Relaxed crystal structures

AlOCl (Pmmn), relaxed in vdW-DF3-opt2:
{"group": "Pmmn", "origin": 2, "cell": {"a": 3.156, "b": 3.632, "c": 7.766}, "sites": [["Al", "2a", 0.25, 0.25, 0.107], ["O", "2b", 0.25, 0.75, 0.05], ["Cl", "2b", 0.25, 0.75, 0.6769]]}

KClO3 (P21/m), relaxed in vdW-DF3-opt2:
{"group": "P2_1/m", "cell": {"a": 4.624, "b": 5.554, "c": 6.978, "beta": 110.84}, "sites": [["K", "2e", 0.3566, 0.25, 0.7078], ["Cl", "2e", 0.1219, 0.25, 0.1719], ["O", "2e", 0.4098, 0.25, 0.1173], ["O", "4f", 0.1441, 0.032, 0.3055]]}

Cl2O (I41/amd), relaxed in vdW-DF3-opt2:
{"group": "I4_1/amd", "origin": 2, "cell": {"a": 7.433, "c": 8.814}, "sites": [["O", "8e", 0, 0.25, 0.0938], ["Cl", "16h", 0, 0.4465, 0.2029]]}

NO3Cl (P21/m), relaxed in vdW-DF3-opt2:
{"group": "P2_1/m", "cell": {"a": 5.469, "b": 5.603, "c": 5.37, "beta": 104.77}, "sites": [["N", "2e", 0.037, 0.25, 0.8278], ["O", "2e", 0.3288, 0.25, 0.9363], ["Cl", "2e", 0.4151, 0.25, 0.2593], ["O", "2e", 0.9128, 0.25, 0.9821], ["O", "2e", 0.9882, 0.25, 0.5978]]}

AlCl3F6 (R-3), relaxed in vdW-DF3-opt2:
{"group": "R-3", "cell": {"a": 11.238, "c": 4.715}, "sites": [["Al", "3a", 0, 0, 0], ["Cl", "9d", 0.5, 0, 0.5], ["F", "18f", 0.1442, 0.0355, 0.2329]]}

SO4Cl2 (C2), relaxed in vdW-DF3-opt2:
{"group": "C2", "cell": {"a": 11.559, "b": 5.484, "c": 4.464, "beta": 112.17}, "sites": [["S", "2a", 0, 0, 0], ["O", "4c", 0.0754, 0.8756, 0.8576], ["O", "4c", 0.0824, 0.1838, 0.2854], ["Cl", "4c", 0.2042, 0.3194, 0.2103]]}

NO3Cl (P21), relaxed in vdW-DF3-opt2:
{"group": "P2_1", "cell": {"a": 6.014, "b": 8.619, "c": 3.714, "beta": 122.6}, "sites": [["N", "2a", 0.6873, 0, 0.8653], ["O", "2a", 0.9269, 0.9612, 0.825], ["Cl", "2a", 0.1301, 0.1142, 0.9599], ["O", "2a", 0.6702, 0.1306, 0.9529], ["O", "2a", 0.5571, 0.8849, 0.7936]]}

NO3Cl (P21), relaxed in vdW-DF3-opt2:
{"group": "P2_1", "cell": {"a": 4.061, "b": 7.112, "c": 5.553, "beta": 86}, "sites": [["N", "2a", 0.7426, 0.983, 0.3976], ["O", "2a", 0.7251, 0.047, 0.1252], ["Cl", "2a", 0.9543, 0.2405, 0.0614], ["O", "2a", 0.9303, 0.0671, 0.5129], ["O", "2a", 0.5547, 0.8556, 0.4361]]}

NO3Cl (P21), relaxed in r2SCAN+rVV10:
{"group": "P2_1", "cell": {"a": 5.968, "b": 8.561, "c": 3.681, "beta": 122.42}, "sites": [["N", "2a", 0.6839, 0, 0.8561], ["O", "2a", 0.9198, 0.9601, 0.8137], ["Cl", "2a", 0.127, 0.1108, 0.9477], ["O", "2a", 0.6682, 0.1306, 0.945], ["O", "2a", 0.5528, 0.8856, 0.7848]]}

PClO3 (P21), relaxed in r2SCAN+rVV10:
{"group": "P2_1", "cell": {"a": 6.691, "b": 4.54, "c": 5.942, "beta": 121.45}, "sites": [["P", "2a", 0.1286, 0, -0.0218], ["O", "2a", 0.0471, 0.3325, 0.9624], ["O", "2a", 0.3638, -0.0386, 0.2442], ["O", "2a", 0.1135, 0.918, 0.7307], ["Cl", "2a", 0.4016, 0.6624, 0.7482]]}

PClO3 (P21), relaxed in vdW-DF3-opt2:
{"group": "P2_1", "cell": {"a": 6.684, "b": 4.553, "c": 5.94, "beta": 121.49}, "sites": [["P", "2a", 0.1346, 0, -0.0142], ["O", "2a", 0.0488, 0.3339, 0.9621], ["O", "2a", 0.3702, -0.0393, 0.2491], ["O", "2a", 0.1145, 0.9195, 0.7304], ["Cl", "2a", 0.388, 0.675, 0.7479]]}

Cl2OF4 (C2), relaxed in vdW-DF3-opt2:
{"group": "C2", "cell": {"a": 11.491, "b": 4.387, "c": 4.401, "beta": 112.25}, "sites": [["O", "2a", 0, 0, 0], ["Cl", "4c", 0.1341, 0.2126, 0.1869], ["F", "4c", 0.1626, -0.0442, 0.5359], ["F", "4c", 0.1029, 0.452, 0.8496]]}
